Relaxed surfaces of HfTa2N2Se2 (P-3m1)

Miller indices refer to the conventional cell with roughly a = 3.2 Å, c = 11.6 Å. A slab's termination, or an adsorbate's site, needn't be the most stable one. Unless it was free, the lattice is the bulk crystal's, which may come from another functional.

A (0001) slab (1 Hf, 2 N, 2 Se and 2 Ta atoms), relaxed in RPBE:
7
Lattice="3.2265 0 0 -1.6133 2.7943 0 0 0 23.7174" pbc="T T F"
Se 1.613 0.931 7.479
Ta 0 1.863 9.264
N 1.613 0.931 10.595
Hf 0 0 11.859
N 0 1.863 13.123
Ta 1.613 0.931 14.453
Se 0 1.863 16.238

A (0001) slab with O added as an adsorbate (4 Hf, 8 N, 1 O, 8 Se and 8 Ta atoms), relaxed in RPBE with the first 16 atoms held:
29
Lattice="6.4531 0 0 -3.2265 5.5885 0 0 0 23.7174" pbc="T T F"
Se 1.613 0.931 6.229
Se 4.84 0.931 6.229
Se 0 3.726 6.229
Se 3.227 3.726 6.229
Ta 0 1.863 8.014
Ta 3.227 1.863 8.014
Ta -1.613 4.657 8.014
Ta 1.613 4.657 8.014
N 1.613 0.931 9.345
N 4.84 0.931 9.345
N 0 3.726 9.345
N 3.227 3.726 9.345
Hf 0 0 10.609
Hf 3.227 0 10.609
Hf -1.613 2.794 10.609
Hf 1.613 2.794 10.609
N 0 1.863 11.882
N 3.227 1.879 11.864
N -1.627 4.649 11.864
N 1.628 4.649 11.864
Ta 1.647 0.913 13.199
Ta 4.807 0.913 13.2
Ta 3.227 3.726 13.207
Ta 0.001 3.765 13.199
Se 0.001 1.864 14.89
Se 3.227 1.866 15.009
Se -1.615 4.656 15.008
Se 1.616 4.656 15.009
O 0.008 1.868 16.561
